Relaxed structures from a DFT study of interstitial H near the interface of amorphous SiO2 on amorphous InGaZnO4

They can include metastable forms and reference structures, such as a clean host or a free molecule. Learned potentials proposed many of the starting structures, and made any amorphous part.

A periodic cell (Ga40HIn40O300Si70Zn40, charge +1), relaxed in HSE06:
491
Lattice="11 11 0 -11 11 0 0 0 26.3236" pbc="T T T"
O -6.237 10.311 0.016
Si -1.68 10.08 0.091
Si 9.3 10.084 0.104
O 4.741 10.3 0.072
O -3.369 9.964 0.177
O 7.608 9.957 0.202
O -1.232 11.545 0.434
O -4.271 12.887 0.402
O 6.696 12.896 0.415
O 1.556 7.479 0.517
O 9.721 11.552 0.461
O -6.338 14.742 0.544
O 1.56 18.483 0.52
Zn 0.431 5.799 0.577
Zn -2.152 13.148 0.589
Zn 8.822 13.166 0.6
O 4.64 14.761 0.567
Zn 0.448 16.789 0.575
O 2.178 2.495 0.721
Ga -4.721 11.152 0.716
Ga 6.265 11.156 0.722
O 2.164 13.488 0.717
O -8.864 10.442 0.811
O 2.097 10.431 0.8
In -5.605 5.804 0.915
In 5.404 5.775 0.898
O -1.477 6.04 0.99
O -1.461 17.028 0.972
O 6.645 7.443 1.119
O -4.352 7.46 1.118
O -0.995 9.035 1.155
O -1.003 20.038 1.157
In -2.372 18.579 1.844
In -2.379 7.599 1.872
Ga 0.915 8.719 1.897
Ga 0.937 19.719 1.904
Zn 3.003 3.857 1.969
Zn 2.999 14.863 1.966
O -1.964 3.222 2.202
O 1.043 4.73 2.186
In -9.091 12.001 2.194
In 1.862 11.989 2.174
O -1.94 14.208 2.188
O 1.058 15.721 2.189
O -4.951 10.777 2.477
O 6.057 10.824 2.51
O 4.315 5.367 2.65
Zn -6.381 9.384 2.728
Zn 4.62 9.35 2.734
O 4.323 16.41 2.679
O -8.279 8.462 2.84
O 2.682 8.451 2.84
Ga -0.315 3.611 2.856
Ga -0.309 14.606 2.873
O -0.045 7.489 3.087
O -10.251 10.25 3.118
O 0.732 10.253 3.125
O -0.023 18.48 3.08
O -5.008 13.817 3.196
O 6.008 13.855 3.217
O 0.413 1.991 3.279
O -7.491 10.932 3.348
O 3.508 10.902 3.307
O 0.455 13.009 3.332
O -7.894 13.525 3.446
O 3.133 13.505 3.429
Zn -3.141 13.49 3.476
Zn 7.865 13.52 3.515
O -2.828 8.568 3.646
O 8.168 8.556 3.611
Zn 3.61 6.933 3.68
Zn 7.482 10.32 3.783
Ga -5.445 15.493 3.788
Ga 5.558 15.534 3.803
Zn 3.659 17.996 3.756
O -3.981 5.636 3.929
Zn 0.792 5.91 3.883
Zn -3.591 10.313 3.855
In 4.977 12.227 3.921
O -3.972 16.583 3.89
Zn 0.811 16.902 3.884
In -5.971 12.191 4.022
O 5.104 8.109 4.212
Ga -8.76 9.842 4.158
Ga 2.229 9.843 4.151
O -5.868 8.219 4.28
O -2.437 11.839 4.259
O 8.506 11.864 4.355
O -0.641 4.53 4.496
O -0.637 15.53 4.503
In -0.347 0.62 4.634
In -0.358 11.62 4.665
Zn 6.836 7.387 4.779
In -1.044 8.196 4.772
In -1.053 19.159 4.756
O 2.4 6.127 4.938
Zn -4.16 7.43 4.851
O 2.414 17.136 4.943
O 6.004 10.591 5.179
Ga -8.44 13.202 5.186
Ga 2.57 13.181 5.175
O -4.84 10.886 5.271
In -2.565 5.007 5.371
O 1.764 11.527 5.381
O -9.26 11.556 5.391
In -2.59 15.954 5.377
O -6.228 15.579 5.454
O 4.767 15.562 5.465
O -3.695 14.171 5.595
O 7.343 14.223 5.608
O -8.393 9.007 5.717
O 2.674 8.982 5.699
O -0.387 9.837 5.742
O -0.471 20.85 5.685
O -2.415 7.008 5.835
O -2.446 17.979 5.793
O 4.297 12.821 5.852
O -6.744 12.883 5.912
Zn 4.786 9.021 6.01
Zn -5.942 9.323 5.99
H 6.526 10.715 5.988
O 0.176 7.015 6.1
O 0.167 18.036 6.113
O 1.886 14.546 6.242
O -0.754 1.902 6.325
O 1.89 3.573 6.267
Zn -0.083 3.736 6.336
Ga 3.168 4.988 6.285
O -0.869 12.868 6.315
Zn -0.123 14.67 6.337
Ga 3.151 15.975 6.281
In -3.062 12.268 6.37
Ga 1.873 7.515 6.521
In 8.171 12.485 6.487
Ga 1.876 18.525 6.533
Ga -5.348 14.521 6.744
Ga 5.669 14.544 6.761
O 6.165 7.906 6.972
O -4.769 7.966 6.982
O 8.022 10.503 7.172
O -1.537 4.82 7.286
In -9.019 10.486 7.253
In 1.985 10.49 7.257
O -1.552 15.818 7.28
O 3.013 6.396 7.442
O -2.804 10.515 7.429
Ga -0.981 6.656 7.525
O 2.952 17.351 7.464
Ga -1.001 17.658 7.52
Zn -1.046 20.876 7.529
Zn -0.949 9.837 7.612
O 4.246 10.146 7.567
O -6.771 10.158 7.568
Ga 4.504 11.972 7.626
O -4.874 12.834 7.609
O 6.168 12.817 7.574
O -4.396 4.93 7.691
Ga -6.51 11.976 7.656
O -4.405 15.905 7.681
Ga 7.464 8.859 7.844
Ga -3.468 8.869 7.899
O -6.99 14.904 7.908
O 4.018 14.869 7.893
O 2.739 12.283 8.104
O 1.584 8.625 8.161
O -8.284 12.272 8.167
O -1.83 19.181 8.213
O 1.591 19.628 8.194
O -1.779 8.143 8.28
Zn -0.634 12.671 8.35
Zn -0.532 1.708 8.421
Zn 5.691 6.595 8.415
Zn -5.277 6.651 8.419
O -10.743 10.964 8.418
O -2.513 13.236 8.439
Ga 2.394 14.027 8.449
Ga 2.422 3.039 8.47
O 0.321 10.994 8.472
O 8.556 13.273 8.469
Ga -3.027 4.068 8.63
Ga -3.034 15.033 8.605
O 0.562 14.29 8.716
O 0.595 3.3 8.769
O 0.38 6.187 8.786
O 0.33 17.211 8.809
In 2.303 6.989 9.408
Ga -4.21 12.496 9.406
Ga 6.741 12.502 9.421
In 2.29 17.976 9.415
O -6.65 7.642 9.506
O 4.354 7.651 9.512
O -4.158 9.146 9.6
O 6.845 9.21 9.553
O 4.987 11.744 9.65
Ga -0.202 4.719 9.678
In -6.261 9.626 9.716
In 4.735 9.635 9.711
O -5.991 11.724 9.674
Ga -0.22 15.702 9.657
Zn -6.165 15.087 9.848
Zn 4.815 15.097 9.829
O -2.037 4.917 9.941
O -4.375 14.312 9.934
O 6.62 14.318 9.912
O -2.053 15.898 9.926
Zn 0.912 9.659 10.015
Zn 0.901 20.632 9.984
O 3.102 14.016 10.241
O -7.869 14.018 10.264
O -4.692 6.151 10.441
O -4.701 17.153 10.436
O 3.499 5.564 10.568
O 3.503 16.555 10.568
O -8.154 10.127 10.743
O 2.853 10.138 10.74
O -3.346 11.732 10.827
O 7.66 11.734 10.795
In -2.667 9.708 10.917
In 8.34 9.698 10.901
O -0.707 10.357 10.868
O 10.3 10.359 10.853
In -7.844 12.12 11.021
In 3.137 12.132 11.027
O 1.392 8.005 11.1
O 1.388 18.995 11.101
Ga -3.059 5.85 11.24
Ga -3.063 16.838 11.222
O 0.545 4.983 11.34
Ga -6.214 6.737 11.325
Ga 4.781 6.739 11.329
O 0.535 15.972 11.322
O -1.218 2.498 11.442
O -1.229 13.505 11.445
Zn 2.38 4.288 11.532
Zn 2.366 15.285 11.524
O -2.01 7.276 11.693
O -2.019 18.278 11.667
In -3.255 13.648 11.825
In 7.757 13.638 11.826
Ga -0.402 0.889 11.878
Ga -0.417 11.898 11.875
O 1.292 1.588 12.002
O 1.282 12.591 12.007
O -6.248 8.49 12.064
O 4.749 8.496 12.065
O 5.734 13.477 12.33
In 0.141 6.913 12.369
O -5.274 13.498 12.354
In 0.136 17.904 12.357
Zn -0.422 3.836 12.624
O -3.394 4.619 12.568
Zn -0.431 14.837 12.622
O -3.396 15.63 12.572
In -8.299 8.912 12.738
In 2.703 8.914 12.748
O -3.424 9.492 12.83
O 7.571 9.491 12.806
O 4.576 5.714 13.075
O -7.381 12.136 13.082
O 3.62 12.139 13.079
O 4.58 16.709 13.07
O 2.202 6.86 13.391
O -1.066 11.041 13.438
O 9.933 11.03 13.43
O 2.204 17.853 13.384
O 2.47 4.173 13.462
Ga -5.242 9.197 13.537
Ga 5.756 9.198 13.535
Si 5.136 12.541 13.538
O 2.472 15.168 13.453
Zn -2.488 18.903 13.529
Zn -2.48 7.909 13.55
Si -5.869 12.543 13.55
O -0.75 5.493 13.659
O -0.586 8.385 13.716
O -5.063 11.135 13.677
O 5.938 11.131 13.678
O -0.752 16.496 13.655
O -0.595 19.376 13.704
O -9.628 10.12 13.759
O 1.376 10.132 13.76
Zn -3.086 11.196 13.807
Zn 7.917 11.184 13.804
Si 3.131 5.624 13.903
In -5.025 15.23 13.897
In 5.979 15.234 13.892
Si 3.132 16.619 13.896
In 1.926 2.069 14.012
O -2.76 13.098 14.014
In 1.919 13.068 14.013
O 8.244 13.087 14.007
O -0.128 2.678 14.149
Si -0.153 9.875 14.165
O -0.129 13.688 14.155
Si -0.157 20.863 14.161
O -4.329 7.771 14.413
O 6.675 7.78 14.411
O -6.91 9.217 14.519
O 4.09 9.217 14.524
O -5.865 13.552 14.782
O 5.147 13.554 14.765
Si -1.518 2.54 14.979
Si -1.52 13.548 14.984
Si -1.232 5.446 15.2
Si -1.231 16.454 15.199
O -2.332 6.639 15.419
O -2.333 17.645 15.415
O -1.901 4.016 15.535
O -4.631 5.313 15.522
O 3.432 5.64 15.488
O -1.898 15.026 15.54
O -4.635 16.321 15.518
O 3.435 16.631 15.481
Si -3.979 6.736 15.629
Si -3.978 17.742 15.626
O -0.623 10.023 15.724
O -0.633 21.011 15.718
O -8.886 13 15.98
O 2.126 13.002 15.978
O 0.042 5.676 16.145
Si -6.932 9.685 16.086
Si 4.067 9.687 16.091
O 0.043 16.691 16.142
O -1.266 1.535 16.213
O -1.266 12.545 16.219
O -5.608 10.586 16.288
O 5.39 10.589 16.292
O -8.242 10.509 16.513
O 2.757 10.509 16.518
O -3.097 10.779 16.466
O 7.901 10.775 16.469
Si -1.489 11.009 16.663
Si 9.511 11.001 16.661
Si 3.602 5.117 17.017
O 6.67 7.406 17.05
Si 3.603 16.113 17.012
O -4.331 7.401 17.052
O -6.765 8.447 17.092
O 4.236 8.45 17.099
Si -8.523 11.99 17.148
Si 2.479 11.992 17.15
O -6.605 14.735 17.07
O 4.397 14.731 17.07
Si -4.483 11.184 17.254
Si 6.517 11.184 17.257
O -4.689 12.779 17.409
O 6.312 12.78 17.41
O 2.104 4.964 17.632
Si 0.585 5.509 17.642
O 2.103 15.962 17.625
Si 0.588 16.516 17.639
Si -5.726 7.493 17.872
Si 5.278 7.495 17.875
Si -6.039 13.523 17.945
Si 4.962 13.522 17.948
O 4.474 6.107 17.962
O -7.211 12.413 18.015
O 3.79 12.412 18.02
O 4.471 17.105 17.958
O -1.077 10.764 18.193
O 9.926 10.756 18.189
O -9.726 11.908 18.222
O 1.27 11.918 18.217
O 0.556 6.994 18.291
O 0.565 17.998 18.294
O -0.394 4.537 18.495
O -0.394 15.545 18.489
O -4.523 10.525 18.73
O 6.478 10.528 18.735
Si -0.072 0.698 19.053
Si -0.073 11.707 19.053
O -0.908 2.062 19.285
O -5.259 8.072 19.319
O 5.748 8.073 19.322
O -0.91 13.07 19.287
O -5.651 14.09 19.417
O 5.351 14.089 19.421
O 2.594 8.095 19.607
O 2.598 19.109 19.61
Si 1.147 7.378 19.727
Si 1.156 18.382 19.731
Si -0.649 3.57 19.762
Si -0.651 14.579 19.757
Si -5.128 9.594 19.895
Si 5.867 9.597 19.897
O -6.651 9.955 20.329
O 4.338 9.952 20.314
O 3.123 4.014 20.447
O 3.12 14.998 20.45
O 0.165 8.4 20.501
O -10.723 11.025 20.468
O 0.282 11.033 20.466
O 0.17 19.393 20.514
O 1.333 6.026 20.578
O 1.353 17.029 20.578
O 0.657 3.513 20.696
O -1.884 4.098 20.691
O 0.654 14.522 20.694
Si -6.297 14.846 20.669
Si 4.701 14.843 20.672
O -1.884 15.114 20.684
O 5.27 5.353 20.87
Si -7.665 8.825 20.866
Si 3.331 8.819 20.858
O 5.257 16.354 20.87
Si 1.774 4.575 21.099
Si 1.777 15.574 21.1
O -4.267 9.754 21.243
Si 0.616 9.723 21.331
O 6.709 9.764 21.256
Si 0.616 20.722 21.339
O -6.947 7.658 21.747
O 4.056 7.657 21.741
O -8.813 9.584 21.714
O 2.186 9.578 21.707
O -6.034 14 22.019
O 4.967 14.001 22.024
Si -5.989 6.401 22.072
Si 5.015 6.401 22.07
Si -2.177 3.957 22.273
Si -2.176 14.961 22.265
O -4.524 6.948 22.428
O 6.476 6.953 22.436
O -3.457 14.029 22.521
O 7.54 14.027 22.537
O 1.918 4.718 22.694
O -0.162 9.808 22.721
O 1.92 15.716 22.697
O -0.165 20.81 22.73
O -2.098 8.032 22.841
Si -4.235 10.354 22.762
Si 6.754 10.362 22.774
O -4.914 11.819 22.841
O -2.099 19.036 22.847
O 6.076 11.826 22.874
O -0.851 3.413 23.013
O -2.459 5.404 23.004
Si -4.884 13.414 22.977
Si 6.11 13.422 22.994
O -0.846 14.415 22.999
O -2.457 16.404 23.01
O -2.656 10.598 23.074
O 8.336 10.603 23.068
Si -3.142 6.872 23.211
Si -3.14 17.874 23.216
O 4.369 5.563 23.327
O 4.367 16.563 23.331
Si -1.561 9.468 23.399
Si 9.432 9.476 23.402
O -4.89 9.365 23.834
Si 2.923 5.054 23.892
O 6.105 9.374 23.855
Si 2.922 16.054 23.897
O -5.21 13.854 24.505
O 5.777 13.877 24.518
Si -0.44 3.446 24.58
Si -0.429 14.434 24.565
O 2.368 6.334 24.732
O 2.368 17.333 24.739
O 0.728 2.365 24.841
O 2.967 3.69 24.782
O -3.415 6.911 24.82
O 0.739 13.349 24.815
O 2.969 14.688 24.786
O -3.407 17.912 24.825
O -1.309 9.424 24.984
O -1.332 20.443 24.99
O -8.169 9.081 25.075
O 2.84 9.075 25.079
O -8.026 11.918 25.106
O 2.986 11.911 25.118
O -0.12 4.939 25.167
O -0.102 15.922 25.162
O -1.869 3.182 25.339
O -1.856 14.166 25.323
Si 2.245 2.365 25.424
Si 2.247 13.359 25.42
In -2.307 5.27 25.634
In -4.804 8.448 25.619
In 6.192 8.431 25.624
In -2.29 16.254 25.616
Si 2.755 7.566 25.709
Si 2.756 18.574 25.707
Si -7.84 10.477 25.88
Si 3.148 10.468 25.892
Si -5.038 14.197 26.07
Si 5.938 14.215 26.087
O -6.69 7.283 26.184
O 4.308 7.27 26.189
O -4.134 4.55 26.314
O -4.116 15.54 26.289

A periodic cell (Ga40HIn40O300Si70Zn40, charge -1), relaxed in HSE06:
491
Lattice="11 11 0 -11 11 0 0 0 26.3236" pbc="T T T"
O -4.146 4.538 0.007
O -6.256 10.325 0.014
O -4.138 15.548 0.003
Si -1.705 10.072 0.098
Si 9.283 10.086 0.107
O 4.716 10.328 0.11
O -3.394 9.974 0.167
O 7.593 9.964 0.207
O -1.255 11.542 0.423
O 9.72 11.563 0.394
O -4.292 12.893 0.395
O 6.672 12.884 0.434
O 1.541 7.476 0.518
O -6.368 14.75 0.542
O 4.612 14.765 0.544
O 1.528 18.51 0.547
Zn 0.423 5.79 0.595
Zn -2.17 13.146 0.588
Zn 8.802 13.159 0.611
Zn 0.406 16.834 0.616
O 2.141 2.513 0.724
O 2.017 10.439 0.749
Ga -4.744 11.16 0.715
O 2.114 13.525 0.69
O -8.88 10.483 0.823
Ga 6.264 11.141 0.809
In -5.613 5.801 0.918
In 5.393 5.792 0.926
O -1.481 6.028 1.002
O -1.493 17.102 1.043
O -4.329 7.437 1.111
O 6.656 7.445 1.133
O -1.03 9.028 1.163
O -1.026 20.064 1.183
In -2.369 7.567 1.929
Ga 0.884 8.713 1.917
Zn 2.951 14.91 1.942
Zn 2.962 3.875 1.979
In -2.397 18.652 1.98
Ga 0.869 19.724 1.962
In 1.798 12 2.118
O -1.991 3.211 2.207
O 1.009 4.728 2.21
In -9.133 12.021 2.213
O -1.965 14.221 2.175
O 1.023 15.766 2.202
O -4.969 10.779 2.472
O 6.093 10.834 2.594
O 4.282 5.372 2.65
Zn -6.418 9.392 2.735
O 4.3 16.435 2.663
O 2.616 8.46 2.849
Zn 4.666 9.412 2.797
Ga -0.355 3.605 2.885
O -8.346 8.48 2.858
Ga -0.331 14.629 2.862
O -0.116 7.477 3.093
O 0.684 10.263 3.119
O -0.135 18.535 3.149
O 0.704 21.271 3.148
O 3.438 10.937 3.151
O -5.026 13.823 3.175
O 6.002 13.936 3.168
O 0.38 1.991 3.316
O -7.511 10.94 3.336
O 0.417 13.02 3.301
O 3.084 13.534 3.348
O -7.913 13.533 3.438
Zn -3.157 13.488 3.471
Zn 7.826 13.478 3.519
Zn 3.564 6.957 3.657
O -2.85 8.568 3.676
O 8.088 8.635 3.743
Zn 3.619 18.006 3.748
In 4.921 12.286 3.77
Ga -5.473 15.494 3.782
Ga 5.55 15.587 3.807
O -3.954 5.653 3.916
Zn 0.732 5.907 3.928
Zn -3.618 10.309 3.861
O -3.994 16.576 3.882
In -5.986 12.195 4.004
Zn 0.713 16.958 3.964
Ga 2.224 9.894 4.121
O 5.084 8.1 4.178
O -5.886 8.213 4.248
Ga -8.79 9.878 4.178
O -2.448 11.831 4.245
Zn 7.263 10.311 4.448
O 8.467 11.887 4.387
O -0.683 4.513 4.525
O -0.668 15.521 4.495
In -0.355 11.618 4.646
In -0.402 0.614 4.683
Zn 6.798 7.344 4.832
In -1.069 8.209 4.804
O 2.378 6.132 4.923
Zn -4.183 7.417 4.874
O 2.373 17.173 4.933
In -1.126 19.262 4.871
Ga 2.553 13.255 5.107
Ga -8.446 13.216 5.185
O 5.462 10.844 5.301
O -4.877 10.879 5.261
O 1.825 11.561 5.323
In -2.618 4.971 5.414
O -9.251 11.569 5.375
O -6.246 15.591 5.447
In -2.606 15.924 5.364
O 4.803 15.777 5.473
O -3.713 14.145 5.569
O -8.359 9.022 5.715
O 2.64 9.008 5.676
O -0.355 9.846 5.746
O 4.368 13.167 5.694
O 7.273 14.186 5.671
O -2.438 17.921 5.807
O -0.335 20.865 5.835
O -2.421 6.991 5.862
O -6.727 12.915 5.889
Zn 4.763 9 5.98
Zn -5.991 9.304 5.968
O 0.167 7.017 6.094
O 0.156 18.027 6.096
O 1.865 3.58 6.249
O 1.867 14.604 6.154
Ga 3.14 4.995 6.271
O -0.864 12.86 6.289
Zn -0.11 14.663 6.33
Ga 3.14 16.02 6.269
O -0.8 1.854 6.367
Zn -0.125 3.679 6.377
In -3.056 12.258 6.358
Ga 1.858 7.541 6.51
O 7.894 10.231 6.48
Ga 1.855 18.553 6.528
In 8.082 12.375 6.558
Ga -5.377 14.505 6.724
Ga 5.592 14.542 6.71
O 6.134 7.805 6.863
Ga 4.689 11.732 6.921
O -4.779 7.963 6.951
In -9.035 10.49 7.239
O -1.552 4.816 7.297
In 2.023 10.503 7.262
O -1.55 15.767 7.266
O 2.978 6.4 7.425
O -2.774 10.483 7.366
O 2.959 17.398 7.449
Ga -0.992 6.644 7.517
Ga -1.02 17.62 7.5
Ga 7.451 8.862 7.643
Zn -0.909 9.838 7.623
O -6.76 10.146 7.572
O 4.228 10.058 7.6
Ga -6.498 11.961 7.623
O -4.87 12.816 7.601
O -4.426 4.922 7.681
O 6.101 12.689 7.655
O -4.401 15.865 7.663
Zn -1.03 20.894 7.681
O 2.979 12.271 7.801
Ga -3.459 8.856 7.859
O -7.005 14.91 7.894
O 3.99 14.935 7.857
O -8.249 12.284 8.104
O 1.568 8.625 8.16
O -1.878 19.127 8.155
O 1.582 19.622 8.19
O -1.77 8.147 8.283
Zn -0.618 12.67 8.323
Zn -5.301 6.639 8.383
Zn 5.729 6.6 8.396
O -2.509 13.19 8.415
O 8.546 13.296 8.439
Ga 2.486 13.898 8.399
Zn -0.584 1.658 8.463
Ga 2.414 3.021 8.466
O -10.609 10.998 8.511
O 0.369 11.02 8.466
Ga -3.068 4.037 8.606
Ga -3.021 14.991 8.569
H 8.877 10.699 8.744
O 0.633 14.232 8.67
O 0.588 3.282 8.755
O 0.355 6.167 8.788
O 0.33 17.17 8.783
O 6.779 9.305 9.308
In 2.296 6.956 9.391
Ga -4.214 12.47 9.399
In 2.279 17.966 9.397
O -6.655 7.633 9.509
O 4.355 7.619 9.501
Ga 6.45 12.506 9.537
O -4.149 9.156 9.557
Ga -0.174 15.64 9.622
Ga -0.225 4.686 9.67
In -6.255 9.616 9.697
In 4.693 9.624 9.678
O -5.984 11.711 9.681
Zn -6.159 15.07 9.811
Zn 4.757 15.132 9.773
O -4.368 14.287 9.919
O 6.535 14.343 9.902
O -2.016 15.79 9.904
O -2.067 4.864 9.952
Zn 0.933 9.63 10.016
Zn 0.961 20.668 10.02
O 4.935 11.628 10.081
O 3.099 13.94 10.205
O -7.854 13.99 10.251
O -4.676 6.2 10.421
O -4.653 17.151 10.408
In 8.374 9.966 10.509
O 3.52 5.531 10.55
O 3.507 16.535 10.569
O -8.108 10.131 10.788
O 2.774 10.095 10.79
O -3.327 11.702 10.806
O 7.619 11.898 10.821
In -2.642 9.669 10.874
O -0.685 10.338 10.857
O -0.608 21.372 10.945
O 1.388 7.943 11.082
In -7.775 12.121 11.069
In 3.172 12.085 11.135
O 1.425 18.978 11.099
Ga -3.052 5.893 11.204
Ga -3.016 16.77 11.175
O 0.556 4.969 11.324
Ga -6.208 6.73 11.316
Ga 4.807 6.725 11.282
O 0.563 15.915 11.298
O -1.161 2.508 11.436
Zn 2.388 4.263 11.511
O -1.197 13.458 11.452
Zn 2.382 15.221 11.494
O -1.892 18.114 11.619
O -1.985 7.306 11.654
In -3.231 13.613 11.797
In 7.796 13.769 11.764
Ga -0.325 0.914 11.905
Ga -0.374 11.863 11.883
O 1.36 1.628 12.041
O 4.757 8.466 12.038
O -6.236 8.471 12.083
O 1.315 12.573 12.066
O -5.25 13.456 12.341
In 0.158 17.861 12.337
In 0.152 6.89 12.363
O 7.561 9.534 12.434
O 5.773 13.545 12.401
O -3.368 15.582 12.542
Zn -0.367 3.824 12.634
O -3.383 4.698 12.568
Zn -0.419 14.813 12.619
In -8.29 8.895 12.738
In 2.722 8.886 12.723
O -3.423 9.479 12.784
O 4.601 5.704 13.045
O -7.339 12.13 13.143
O 4.599 16.712 13.076
O 3.666 12.159 13.181
Zn -2.462 19.044 13.238
O 2.496 4.167 13.447
O 2.222 6.848 13.388
Ga 5.815 9.238 13.42
O -1.036 11.001 13.437
Zn 7.972 11.22 13.429
O 2.505 15.155 13.438
O 2.215 17.841 13.393
Zn -2.472 7.911 13.523
Ga -5.224 9.192 13.536
O 9.976 11.063 13.46
Si -5.817 12.541 13.574
Si 5.202 12.556 13.586
O -0.595 19.385 13.648
O -0.747 5.481 13.655
O -0.585 8.347 13.732
O -5.023 11.126 13.713
O 6.017 11.139 13.651
Zn -3.047 11.177 13.745
O -0.703 16.458 13.669
O -9.607 10.098 13.783
O 1.396 10.066 13.781
Si 3.163 5.617 13.878
O 8.282 13.1 13.925
In 6.004 15.235 13.904
In -4.975 15.251 13.877
Si 3.151 16.61 13.889
In 1.966 2.088 14.042
O -2.732 13.072 14.004
In 1.949 13.1 14.057
O -0.091 2.678 14.168
Si -0.135 9.835 14.176
O -0.112 13.671 14.167
Si -0.146 20.85 14.155
O 6.868 7.931 14.332
O -4.274 7.794 14.434
O -6.882 9.22 14.535
O 4.165 9.236 14.481
O 5.235 13.539 14.837
O -5.781 13.577 14.787
Si -1.511 2.508 14.946
Si -1.508 13.535 14.984
Si -1.221 5.413 15.198
Si -1.207 16.442 15.202
O -4.634 16.477 15.409
O -1.899 3.985 15.519
O -4.634 5.338 15.528
O 3.456 5.625 15.466
O -2.305 6.611 15.456
O -1.899 15.013 15.533
O 3.439 16.612 15.482
O -2.263 17.641 15.48
Si -3.946 6.742 15.644
Si -3.886 17.852 15.556
O -0.618 9.999 15.732
O -0.628 20.97 15.714
Si 4.112 9.721 16.04
O -8.847 13.03 16.013
O 2.118 13.056 16.031
O 0.07 5.622 16.131
Si -6.91 9.703 16.094
O 0.086 16.63 16.14
O -1.276 1.5 16.181
O -1.26 12.528 16.221
O -5.597 10.618 16.309
O 5.419 10.628 16.294
O 2.796 10.554 16.446
O -8.219 10.528 16.528
O -3.082 10.757 16.513
O 7.924 10.733 16.583
Si -1.475 10.992 16.67
Si 9.524 10.968 16.656
Si 3.647 5.136 16.998
O 6.685 7.516 16.966
Si 3.623 16.119 17.017
O -4.303 7.413 17.067
O -6.739 8.47 17.108
O 4.231 8.489 17.069
Si 2.51 12.001 17.149
O 4.42 14.741 17.091
O -6.553 14.756 17.073
Si -8.485 12.008 17.17
Si -4.464 11.194 17.275
Si 6.537 11.197 17.287
O -4.644 12.795 17.427
O 6.349 12.798 17.442
O 2.152 4.991 17.633
Si 0.616 5.49 17.629
Si 0.608 16.504 17.642
O 2.134 15.977 17.658
Si 5.307 7.545 17.814
O 4.531 6.14 17.913
Si -5.703 7.506 17.877
O -7.163 12.429 18.024
O 3.82 12.413 18.024
Si -5.997 13.542 17.951
Si 4.988 13.528 17.96
O 4.492 17.12 17.953
O -1.044 10.746 18.196
O 10.012 10.737 18.171
O 1.32 11.865 18.234
O 0.541 6.978 18.273
O -9.666 11.938 18.267
O 0.555 17.996 18.282
O -0.347 4.508 18.49
O -0.367 15.536 18.505
O -4.531 10.546 18.757
O 6.434 10.575 18.779
Si -0.033 0.693 19.054
Si -0.037 11.684 19.052
O -0.89 2.045 19.282
O -5.249 8.082 19.331
O 5.761 8.092 19.281
O -0.861 13.055 19.274
O -5.628 14.104 19.429
O 5.348 14.091 19.444
O 2.569 8.085 19.595
O 2.58 19.118 19.602
Si 1.123 7.367 19.713
Si 1.14 18.386 19.718
Si -0.625 3.55 19.758
Si -0.636 14.563 19.762
Si -5.139 9.604 19.91
Si 5.849 9.598 19.906
O 4.316 9.925 20.33
O -6.668 9.955 20.331
O 3.137 4.04 20.451
O 0.141 8.387 20.49
O -10.71 11.025 20.48
O 0.292 11.019 20.477
O 3.111 15.002 20.479
O 0.155 19.393 20.509
O 1.306 6.015 20.564
O 1.343 17.032 20.561
O 0.676 3.493 20.703
O -1.868 4.081 20.675
O 0.648 14.526 20.729
Si -6.286 14.846 20.681
Si 4.694 14.842 20.691
O -1.896 15.067 20.666
O 5.303 5.341 20.896
Si -7.682 8.823 20.864
Si 3.308 8.79 20.856
O 5.251 16.353 20.882
Si 1.775 4.578 21.1
Si 1.767 15.591 21.116
Si 0.6 9.7 21.335
O 6.684 9.746 21.274
O -4.291 9.77 21.264
Si 0.603 20.714 21.347
O 4.025 7.618 21.725
O -6.962 7.655 21.737
O 2.165 9.536 21.718
O -8.827 9.568 21.725
O -6.047 13.979 22.022
O 4.957 14.005 22.045
Si -5.998 6.406 22.077
Si 5.009 6.392 22.085
Si -2.2 14.96 22.25
Si -2.182 3.953 22.256
O -4.537 6.962 22.426
O 6.445 6.991 22.461
O -3.469 14.009 22.513
O 7.535 14.021 22.517
O 1.913 4.737 22.692
O -0.182 9.795 22.722
O 1.9 15.777 22.707
O -0.181 20.8 22.735
O -2.114 8.031 22.841
Si -4.251 10.353 22.788
Si 6.74 10.354 22.789
O -2.115 19.031 22.847
O -4.932 11.816 22.892
O 6.07 11.824 22.869
O -2.501 16.413 22.934
O -0.862 3.416 23.012
O -2.472 5.406 22.957
Si -4.895 13.414 22.994
Si 6.111 13.419 23.001
O -0.873 14.449 23.01
O -2.67 10.597 23.088
O 8.325 10.595 23.076
Si -3.153 6.864 23.204
Si -3.158 17.869 23.215
O 4.364 5.55 23.336
O 4.357 16.583 23.343
Si -1.578 9.462 23.408
Si 9.416 9.464 23.414
O -4.898 9.349 23.849
Si 2.911 5.062 23.901
O 6.09 9.382 23.88
Si 2.911 16.079 23.911
O -5.217 13.89 24.509
O 5.793 13.874 24.524
Si -0.46 3.448 24.583
Si -0.463 14.478 24.578
O 2.365 6.348 24.731
O 0.71 2.367 24.833
O 2.944 3.697 24.783
O -3.425 6.887 24.811
O 0.711 13.39 24.797
O 2.959 14.691 24.759
O 2.366 17.343 24.779
O -3.415 17.893 24.824
O -1.327 9.412 24.991
O -1.355 20.412 25.001
O -8.195 9.095 25.099
O 2.851 9.079 25.083
O -8.04 11.934 25.107
O 2.963 11.924 25.113
O -0.134 4.94 25.17
O -0.146 15.965 25.189
O -1.889 3.184 25.339
O -1.884 14.202 25.342
Si 2.221 2.374 25.431
Si 2.22 13.374 25.402
In -4.803 8.442 25.64
In -2.324 5.264 25.661
Si 2.75 7.574 25.721
In 6.198 8.44 25.651
In -2.312 16.291 25.712
Si 2.735 18.594 25.747
Si -7.861 10.498 25.896
Si 3.131 10.48 25.901
Si -5.062 14.211 26.084
Si 5.924 14.203 26.101
O -6.708 7.308 26.222
O 4.302 7.273 26.2
